Relaxed surfaces of SGaOMgCl (P-3m1)

Miller indices refer to the conventional cell with roughly a = 3.5 Å, c = 16.2 Å. A slab's termination, or an adsorbate's site, needn't be the most stable one. Unless it was free, the lattice is the bulk crystal's, which may come from another functional.

A (0001) slab (2 Cl, 2 Ga, 2 Mg, 2 O and 2 S atoms), relaxed in r2SCAN+rVV10:
10
Lattice="3.4782 0 0 -1.7391 3.0122 0 0 0 28.0997" pbc="T T F"
Cl 1.739 1.004 7.146
Mg 0 0 8.558
O 0 2.008 9.559
Ga 0 2.008 11.343
S 1.739 1.004 12.427
S 0 2.008 15.673
Ga 1.739 1.004 16.757
O 1.739 1.004 18.541
Mg 0 0 19.542
Cl 0 2.008 20.953

A (0001) slab (2 Cl, 2 Ga, 2 Mg, 2 O and 2 S atoms), relaxed in r2SCAN+rVV10:
10
Lattice="3.4782 0 0 -1.7391 3.0122 0 0 0 27.9812" pbc="T T F"
S 0 2.008 7.162
Ga 1.739 1.004 8.247
O 1.739 1.004 10.031
Mg 0 0 11.032
Cl 0 2.008 12.442
Cl 1.739 1.004 15.539
Mg 0 0 16.949
O 0 2.008 17.95
Ga 0 2.008 19.734
S 1.739 1.004 20.819

A (0001) slab (4 Cl, 4 Ga, 4 Mg, 4 O and 4 S atoms), relaxed in r2SCAN+rVV10 with the first 10 atoms held:
20
Lattice="3.4782 0 0 -1.7391 3.0122 0 0 0 44.9889" pbc="T T F"
S 0 2.008 15.664
Ga 1.739 1.004 16.75
O 1.739 1.004 18.538
Mg 0 0 19.534
Cl 0 2.008 20.94
Cl 1.739 1.004 24.049
Mg 0 0 25.455
O 0 2.008 26.451
Ga 0 2.008 28.239
S 1.739 1.004 29.325
Cl 1.739 1.004 7.146
Mg 0 0 8.558
O 0 2.008 9.559
Ga 0 2.008 11.343
S 1.739 1.004 12.427
S 0 2.008 32.562
Ga 1.739 1.004 33.646
O 1.739 1.004 35.43
Mg 0 0 36.431
Cl 0 2.008 37.843
